Relaxed structures from a DFT study of V on Al's site at the top of the slip by [001] on (110) in RuAl (Pm-3m)

They can include metastable forms and reference structures, such as a clean host or a free molecule. Learned potentials proposed many of the starting structures, and made any amorphous part.

A guest at one site (Al59Ru60V, net moment 4 μB), relaxed in r2SCAN with the slip held:
120
Lattice="0 8.4377 0 -8.9495 0 0 -1.4916 0 21.4073" pbc="T T T"
Al -7.458 0 1.016
Al -4.48 0 1.009
Al -1.487 0 1.008
Ru -8.948 2.11 1.042
Ru -5.968 2.111 1.044
Ru -2.983 2.109 1.042
Al -7.458 4.219 1.022
Al -4.476 4.219 1.021
Al -1.49 4.219 1.021
Ru -8.948 6.328 1.042
Ru -5.968 6.327 1.044
Ru -2.983 6.329 1.042
Ru -8.951 0 3.116
Ru -5.966 0 3.117
Ru -2.984 0 3.103
Ru -8.95 4.219 3.127
Ru -5.965 4.219 3.127
Ru -2.982 4.219 3.123
Al -7.458 2.111 3.17
Al -4.475 2.111 3.162
Al -1.491 2.111 3.162
Al -7.458 6.327 3.17
Al -4.475 6.326 3.162
Al -1.491 6.326 3.162
Al -7.458 0 5.209
Al -4.457 0 5.202
Al -1.51 0 5.199
Al -7.458 4.219 5.229
Al -4.475 4.219 5.234
Al -1.491 4.219 5.233
Ru -8.956 2.101 5.282
Ru -5.96 2.1 5.28
Ru -2.983 2.111 5.272
Ru -8.956 6.337 5.282
Ru -5.96 6.337 5.28
Ru -2.983 6.327 5.272
Ru -2.982 0 7.342
Ru -8.941 0 7.352
Ru -5.976 0 7.354
Al -7.458 2.144 7.36
Al -4.462 2.117 7.395
Al -1.505 2.117 7.397
Ru -8.954 4.219 7.354
Ru -5.96 4.219 7.355
Ru -2.983 4.219 7.351
Al -7.458 6.294 7.36
Al -4.462 6.321 7.395
Al -1.505 6.321 7.397
V -7.46 0 9.217
Al -4.457 0 9.323
Al -1.51 0 9.324
Al -7.458 4.219 9.314
Al -4.475 4.219 9.322
Al -1.491 4.219 9.32
Ru -8.909 2.069 9.604
Ru -6.006 2.067 9.605
Ru -2.984 2.115 9.628
Ru -2.984 6.323 9.628
Ru -8.909 6.369 9.604
Ru -6.006 6.37 9.605
Ru -7.462 0 11.612
Ru -4.49 0 11.76
Ru -1.477 0 11.762
Ru -7.457 4.219 11.75
Ru -4.43 4.219 11.765
Ru -1.534 4.219 11.761
Al -8.966 2.131 12.056
Al -5.949 2.131 12.056
Al -2.983 2.09 12.068
Al -8.966 6.307 12.056
Al -5.949 6.307 12.056
Al -2.983 6.347 12.068
Al -8.945 0 13.965
Al -5.97 0 13.964
Al -2.983 0 13.975
Ru -7.458 2.11 14.011
Ru -4.477 2.106 14.032
Ru -1.49 2.106 14.031
Al -8.956 4.219 13.967
Al -5.961 4.219 13.967
Al -2.981 4.219 13.996
Ru -7.458 6.328 14.011
Ru -4.477 6.332 14.032
Ru -1.49 6.332 14.031
Ru -7.458 0 16.081
Ru -4.477 0 16.092
Ru -1.489 0 16.093
Al -8.947 2.11 16.135
Al -5.97 2.11 16.136
Al -2.982 2.109 16.141
Ru -7.458 4.219 16.086
Ru -4.477 4.219 16.096
Ru -1.489 4.219 16.098
Al -8.947 6.328 16.135
Al -5.97 6.328 16.136
Al -2.982 6.328 16.141
Al -8.946 0 18.196
Al -5.97 0 18.198
Al -2.983 0 18.2
Ru -7.458 2.11 18.24
Ru -4.476 2.109 18.243
Ru -1.491 2.109 18.243
Al -8.946 4.219 18.201
Al -5.97 4.219 18.201
Al -2.983 4.219 18.204
Ru -7.458 6.327 18.24
Ru -4.476 6.328 18.243
Ru -1.491 6.329 18.243
Ru -7.46 0 20.317
Ru -4.476 0 20.317
Ru -1.49 0 20.316
Al -8.948 2.11 20.346
Al -5.968 2.11 20.346
Al -2.982 2.109 20.346
Ru -7.459 4.219 20.322
Ru -4.476 4.219 20.321
Ru -1.491 4.219 20.321
Al -8.948 6.328 20.346
Al -5.968 6.328 20.346
Al -2.982 6.328 20.346

A guest at one site (Al59Ru60V, net moment 4.5 μB), relaxed in r2SCAN with the slip held:
120
Lattice="0 8.4377 0 -8.9495 0 0 -1.4916 0 21.4073" pbc="T T T"
Al -7.459 0 1.024
Al -4.475 -0.001 1.02
Al -1.491 -0.001 1.021
Ru -8.95 2.109 1.034
Ru -5.965 2.109 1.034
Ru -2.983 2.109 1.025
Al -7.459 4.219 1.024
Al -4.475 4.219 1.02
Al -1.491 4.22 1.021
Ru -8.949 6.328 1.043
Ru -5.966 6.328 1.044
Ru -2.983 6.328 1.042
Ru -8.951 0.006 3.13
Ru -5.965 0.006 3.13
Al -7.459 2.109 3.146
Al -4.461 2.109 3.138
Al -1.505 2.109 3.139
Ru -8.951 4.213 3.13
Ru -5.965 4.213 3.13
Ru -2.983 4.221 3.122
Ru -2.983 8.435 3.122
Al -7.458 6.328 3.163
Al -4.476 6.328 3.165
Al -1.489 6.328 3.164
Al -7.458 4.233 5.223
Al -4.472 4.22 5.229
Al -1.495 4.22 5.229
Al -7.458 8.423 5.223
Al -4.472 8.436 5.229
Al -1.495 8.437 5.229
Ru -8.938 2.109 5.279
Ru -5.978 2.109 5.276
Ru -2.983 2.109 5.269
Ru -8.953 6.328 5.282
Ru -5.962 6.328 5.282
Ru -2.983 6.328 5.272
Ru -8.941 0.015 7.343
Ru -5.974 0.015 7.343
Ru -2.983 0.001 7.342
V -7.455 2.109 7.308
Ru -8.941 4.203 7.343
Ru -5.974 4.204 7.343
Ru -2.983 4.218 7.342
Al -4.469 2.109 7.394
Al -1.499 2.109 7.394
Al -7.459 6.328 7.386
Al -4.463 6.328 7.393
Al -1.506 6.328 7.392
Al -7.458 0.01 9.313
Al -1.495 0 9.311
Al -7.458 4.209 9.313
Al -4.469 4.221 9.313
Al -1.495 4.219 9.311
Al -4.469 8.436 9.313
Ru -8.948 2.109 9.586
Ru -5.966 2.109 9.588
Ru -2.983 2.109 9.621
Ru -8.947 6.328 9.604
Ru -5.976 6.328 9.605
Ru -2.981 6.328 9.616
Ru -7.455 4.221 11.748
Ru -7.455 8.436 11.748
Ru -4.468 0 11.753
Ru -4.468 4.219 11.753
Ru -1.501 4.22 11.752
Ru -1.501 8.437 11.752
Al -8.953 2.109 12.046
Al -5.965 2.109 12.047
Al -2.983 2.109 12.061
Al -8.953 6.328 12.055
Al -5.963 6.328 12.056
Al -2.984 6.328 12.06
Al -8.949 0 13.971
Al -5.966 0 13.974
Al -2.982 0.001 13.981
Ru -7.459 2.109 14.017
Ru -4.477 2.109 14.023
Ru -1.49 2.109 14.024
Al -8.949 4.219 13.971
Al -5.966 4.218 13.974
Al -2.982 4.218 13.981
Ru -7.459 6.328 14.024
Ru -4.476 6.328 14.028
Ru -1.492 6.328 14.028
Ru -7.458 0 16.092
Ru -4.476 0 16.094
Ru -1.489 0.001 16.094
Al -8.947 2.109 16.132
Al -5.968 2.109 16.132
Al -2.984 2.109 16.133
Ru -7.458 4.219 16.092
Ru -4.476 4.219 16.094
Ru -1.489 4.218 16.094
Al -8.95 6.328 16.136
Al -5.967 6.328 16.137
Al -2.983 6.328 16.139
Al -8.949 0.001 18.203
Al -5.968 0 18.203
Al -2.982 0 18.202
Ru -7.458 2.109 18.237
Ru -4.475 2.109 18.237
Ru -1.49 2.109 18.237
Al -8.949 4.218 18.203
Al -5.968 4.219 18.203
Al -2.982 4.219 18.202
Ru -7.459 6.328 18.242
Ru -4.476 6.328 18.243
Ru -1.491 6.328 18.243
Ru -7.459 0 20.322
Ru -4.475 0 20.321
Ru -1.492 0 20.321
Al -8.949 2.109 20.34
Al -5.969 2.109 20.336
Al -2.979 2.109 20.336
Ru -7.459 4.219 20.322
Ru -4.475 4.219 20.321
Ru -1.492 4.219 20.321
Al -8.949 6.328 20.347
Al -5.967 6.328 20.348
Al -2.981 6.328 20.348

A guest at one site (Al59Ru60V, net moment 4.9 μB), relaxed in r2SCAN with the slip held:
120
Lattice="0 8.4377 0 -8.9495 0 0 -1.4916 0 21.4073" pbc="T T T"
Al -7.459 0 1.018
Al -4.465 0 1.005
Al -1.502 0 1.007
Ru -8.95 2.104 1.044
Ru -5.965 2.104 1.044
Ru -2.983 2.111 1.038
Al -7.459 4.219 1.023
Al -4.477 4.219 1.023
Al -1.489 4.219 1.022
Ru -8.95 6.333 1.044
Ru -5.965 6.334 1.044
Ru -2.983 6.327 1.038
Ru -8.941 0 3.137
Ru -5.973 0 3.135
Ru -2.985 0 3.124
Ru -8.954 4.219 3.136
Ru -5.963 4.219 3.134
Ru -2.982 4.219 3.122
Al -7.458 2.121 3.15
Al -4.47 2.111 3.156
Al -1.496 2.11 3.156
Al -7.458 6.317 3.15
Al -4.47 6.326 3.156
Al -1.496 6.328 3.156
V -7.457 0 5.2
Al -4.476 0 5.23
Al -1.491 0 5.229
Al -7.458 4.219 5.226
Al -4.459 4.219 5.228
Al -1.507 4.219 5.229
Ru -8.941 2.094 5.266
Ru -5.975 2.094 5.266
Ru -2.984 2.102 5.27
Ru -8.941 6.344 5.266
Ru -5.975 6.344 5.266
Ru -2.984 6.335 5.27
Ru -8.942 0 7.332
Ru -5.973 0 7.333
Ru -2.981 0 7.342
Ru -8.948 4.219 7.329
Ru -5.965 4.219 7.328
Ru -2.983 4.219 7.341
Al -7.459 2.112 7.39
Al -4.475 2.11 7.389
Al -1.493 2.112 7.388
Al -7.459 6.326 7.39
Al -4.475 6.328 7.389
Al -1.493 6.326 7.388
Al -7.459 0 9.312
Al -4.467 0 9.314
Al -1.498 0 9.316
Al -7.456 4.219 9.301
Al -4.48 4.219 9.304
Al -1.487 4.219 9.304
Ru -8.95 2.106 9.61
Ru -5.968 2.105 9.61
Ru -2.983 2.113 9.613
Ru -8.95 6.331 9.61
Ru -5.968 6.333 9.61
Ru -2.983 6.325 9.613
Ru -7.46 4.219 11.743
Ru -4.47 4.219 11.748
Ru -1.498 4.219 11.748
Ru -7.454 0 11.752
Ru -4.48 0 11.754
Ru -1.485 0 11.754
Al -8.95 2.111 12.055
Al -5.967 2.112 12.055
Al -2.984 2.107 12.057
Al -8.95 6.326 12.055
Al -5.967 6.325 12.055
Al -2.984 6.331 12.057
Al -8.948 0 13.976
Al -5.966 0 13.977
Al -2.982 0 13.975
Ru -7.459 2.111 14.024
Ru -4.476 2.109 14.024
Ru -1.492 2.11 14.024
Al -8.95 4.219 13.971
Al -5.964 4.219 13.973
Al -2.983 4.219 13.976
Ru -7.459 6.327 14.024
Ru -4.476 6.328 14.024
Ru -1.492 6.328 14.024
Ru -7.458 0 16.093
Ru -4.475 0 16.093
Ru -1.491 0 16.093
Al -8.95 2.108 16.136
Al -5.967 2.11 16.136
Al -2.983 2.11 16.135
Ru -7.459 4.219 16.091
Ru -4.475 4.219 16.094
Ru -1.49 4.219 16.093
Al -8.95 6.329 16.136
Al -5.967 6.328 16.136
Al -2.983 6.328 16.135
Al -8.95 0 18.202
Al -5.97 0 18.198
Al -2.98 0 18.198
Ru -7.458 2.11 18.241
Ru -4.474 2.11 18.242
Ru -1.492 2.11 18.24
Al -8.949 4.219 18.202
Al -5.968 4.219 18.203
Al -2.982 4.219 18.203
Ru -7.458 6.328 18.241
Ru -4.474 6.328 18.242
Ru -1.492 6.328 18.24
Ru -7.458 0 20.318
Ru -4.475 0 20.31
Ru -1.492 0 20.318
Al -8.949 2.108 20.348
Al -5.967 2.11 20.345
Al -2.981 2.111 20.345
Ru -7.46 4.219 20.321
Ru -4.476 4.219 20.32
Ru -1.49 4.219 20.321
Al -8.949 6.329 20.348
Al -5.967 6.327 20.345
Al -2.981 6.327 20.345

A guest at one site (Al59Ru60V, net moment 4.9 μB), relaxed in r2SCAN with the slip held:
120
Lattice="0 8.4377 0 -8.9495 0 0 -1.4916 0 21.4073" pbc="T T T"
Ru -8.945 2.109 1.049
Ru -5.97 2.109 1.047
Ru -2.983 2.109 1.037
Al -7.458 4.222 1.017
Al -4.473 4.221 1.017
Al -1.494 4.221 1.016
Ru -2.983 6.328 1.041
Al -7.458 8.434 1.017
Al -4.473 8.436 1.017
Al -1.494 8.436 1.016
Ru -8.949 6.328 1.053
Ru -5.967 6.328 1.052
Ru -8.942 0.013 3.124
Ru -5.973 0.014 3.125
Ru -2.983 0.004 3.121
Ru -8.942 4.206 3.124
Ru -5.973 4.205 3.125
Ru -2.983 4.214 3.121
V -7.459 2.109 3.158
Al -4.473 2.109 3.157
Al -1.493 2.109 3.158
Al -7.457 6.328 3.161
Al -4.46 6.328 3.16
Al -1.506 6.328 3.16
Al -4.47 0 5.23
Al -7.458 4.229 5.232
Al -4.47 4.219 5.23
Al -1.496 4.22 5.228
Al -7.458 8.428 5.232
Al -1.496 8.437 5.228
Ru -8.941 2.109 5.251
Ru -5.976 2.109 5.25
Ru -2.982 2.109 5.269
Ru -8.952 6.328 5.259
Ru -5.963 6.328 5.26
Ru -2.984 6.328 5.269
Ru -8.95 0.007 7.333
Ru -5.965 0.007 7.334
Ru -8.95 4.212 7.333
Ru -5.965 4.211 7.334
Ru -2.982 4.221 7.342
Ru -2.982 8.436 7.342
Al -7.459 2.109 7.385
Al -4.468 2.109 7.399
Al -1.5 2.109 7.399
Al -7.458 6.328 7.382
Al -4.479 6.328 7.384
Al -1.489 6.328 7.383
Al -7.458 0.001 9.301
Al -4.476 -0.001 9.306
Al -7.458 4.218 9.301
Al -4.476 4.219 9.306
Al -1.489 4.221 9.306
Al -1.489 8.436 9.306
Ru -8.95 2.109 9.613
Ru -5.969 2.109 9.615
Ru -2.982 2.109 9.619
Ru -8.944 6.328 9.613
Ru -5.97 6.328 9.613
Ru -2.984 6.328 9.615
Ru -7.458 0 11.746
Ru -4.475 -0.001 11.749
Ru -1.49 0 11.749
Ru -7.458 4.219 11.746
Ru -4.475 4.219 11.749
Ru -1.49 4.219 11.749
Al -8.949 2.109 12.055
Al -5.967 2.109 12.056
Al -2.983 2.109 12.059
Al -8.95 6.328 12.056
Al -5.968 6.328 12.057
Al -2.983 6.328 12.058
Al -8.949 0 13.974
Al -5.966 0 13.973
Al -2.982 0 13.974
Ru -7.459 2.109 14.023
Ru -4.476 2.109 14.024
Ru -1.491 2.109 14.024
Al -8.949 4.219 13.974
Al -5.966 4.219 13.973
Al -2.982 4.219 13.974
Ru -7.459 6.328 14.026
Ru -4.476 6.328 14.026
Ru -1.492 6.328 14.026
Ru -7.457 0 16.093
Ru -4.475 0 16.093
Ru -1.492 0 16.094
Al -8.949 2.109 16.134
Al -5.969 2.109 16.131
Al -2.981 2.109 16.131
Ru -7.457 4.219 16.093
Ru -4.475 4.219 16.093
Ru -1.492 4.219 16.094
Al -8.951 6.328 16.137
Al -5.967 6.328 16.139
Al -2.982 6.328 16.139
Al -8.949 0.002 18.204
Ru -7.457 2.109 18.236
Ru -4.474 2.109 18.231
Ru -1.492 2.109 18.237
Al -8.949 4.217 18.204
Al -5.967 4.22 18.203
Al -2.982 4.22 18.203
Ru -7.46 6.328 18.243
Ru -4.475 6.328 18.243
Ru -1.49 6.328 18.244
Al -5.967 8.437 18.203
Al -2.982 8.436 18.203
Ru -7.458 0.004 20.324
Ru -1.491 0.004 20.324
Al -8.949 2.109 20.342
Al -5.959 2.109 20.329
Al -2.989 2.109 20.33
Ru -7.458 4.214 20.324
Ru -4.476 4.22 20.318
Ru -1.491 4.215 20.324
Al -8.949 6.328 20.349
Ru -4.476 8.436 20.318
Al -5.969 6.328 20.35
Al -2.981 6.328 20.351

A guest at one site (Al59Ru60V, net moment 4.8 μB), relaxed in r2SCAN with the slip held:
120
Lattice="0 8.4377 0 -8.9495 0 0 -1.4916 0 21.4073" pbc="T T T"
V -7.457 0 1.028
Al -4.473 0 1.018
Al -1.494 0 1.017
Ru -8.942 2.096 1.04
Ru -5.973 2.096 1.039
Ru -2.983 2.104 1.04
Al -7.458 4.219 1.018
Al -4.461 4.219 1.019
Al -1.506 4.219 1.017
Ru -8.942 6.342 1.04
Ru -5.973 6.342 1.039
Ru -2.983 6.333 1.04
Ru -8.946 0 3.114
Ru -5.971 0 3.114
Ru -2.982 0 3.121
Ru -8.949 4.219 3.112
Ru -5.966 4.219 3.112
Ru -2.983 4.219 3.121
Al -7.458 2.115 3.161
Al -4.472 2.112 3.16
Al -1.495 2.112 3.16
Al -7.458 6.323 3.161
Al -4.472 6.326 3.16
Al -1.495 6.326 3.16
Al -7.458 0 5.229
Al -4.463 0 5.241
Al -1.502 0 5.241
Al -7.457 4.219 5.225
Al -4.476 4.219 5.221
Al -1.49 4.219 5.221
Ru -8.95 2.105 5.263
Ru -5.967 2.104 5.263
Ru -2.984 2.111 5.269
Ru -8.95 6.333 5.263
Ru -5.967 6.334 5.263
Ru -2.984 6.327 5.269
Ru -8.948 0 7.341
Ru -5.966 0 7.341
Ru -2.983 0 7.348
Ru -8.95 4.219 7.335
Ru -5.965 4.219 7.335
Ru -2.982 4.219 7.337
Al -7.458 2.11 7.383
Al -4.476 2.11 7.386
Al -1.492 2.109 7.386
Al -7.458 6.328 7.383
Al -4.476 6.328 7.386
Al -1.492 6.328 7.386
Al -7.458 0 9.307
Al -4.477 0 9.31
Al -1.489 0 9.309
Al -7.458 4.219 9.302
Al -4.475 4.219 9.303
Al -1.491 4.219 9.304
Ru -8.949 2.11 9.613
Ru -5.967 2.11 9.614
Ru -2.984 2.11 9.614
Ru -8.949 6.328 9.613
Ru -5.967 6.328 9.614
Ru -2.984 6.327 9.614
Ru -7.456 0 11.749
Ru -1.488 0 11.75
Ru -7.458 4.219 11.746
Ru -4.474 4.219 11.747
Ru -1.493 4.219 11.748
Ru -4.477 0 11.75
Al -8.95 2.11 12.056
Al -5.967 2.111 12.057
Al -2.984 2.109 12.057
Al -8.95 6.328 12.056
Al -5.967 6.327 12.057
Al -2.984 6.329 12.057
Al -8.949 0 13.974
Al -5.969 0 13.972
Al -2.979 0 13.97
Ru -7.459 2.11 14.025
Ru -4.475 2.11 14.026
Ru -1.492 2.109 14.024
Al -8.95 4.219 13.973
Al -5.967 4.219 13.974
Al -2.981 4.219 13.975
Ru -7.459 6.328 14.025
Ru -4.475 6.328 14.026
Ru -1.492 6.328 14.024
Ru -7.458 0 16.092
Ru -4.474 0 16.085
Ru -1.492 0 16.092
Al -8.95 2.108 16.139
Al -5.967 2.11 16.136
Al -2.982 2.111 16.136
Ru -7.459 4.219 16.094
Ru -4.475 4.219 16.093
Ru -1.49 4.219 16.094
Al -8.95 6.33 16.139
Al -5.967 6.328 16.136
Al -2.982 6.327 16.136
Al -8.95 0 18.203
Al -5.962 0 18.19
Al -2.986 0 18.192
Ru -7.458 2.106 18.244
Ru -4.475 2.109 18.239
Ru -1.492 2.106 18.245
Al -8.95 4.219 18.205
Al -5.968 4.219 18.206
Al -2.982 4.219 18.206
Ru -7.458 6.332 18.244
Ru -4.475 6.329 18.239
Ru -1.492 6.332 18.245
Ru -7.466 0 20.335
Ru -4.476 0 20.318
Ru -1.482 0 20.338
Al -8.949 2.117 20.34
Al -5.963 2.111 20.342
Al -2.986 2.11 20.342
Ru -7.456 4.219 20.33
Ru -4.476 4.219 20.319
Ru -1.495 4.219 20.33
Al -8.949 6.32 20.34
Al -5.963 6.327 20.342
Al -2.986 6.328 20.342
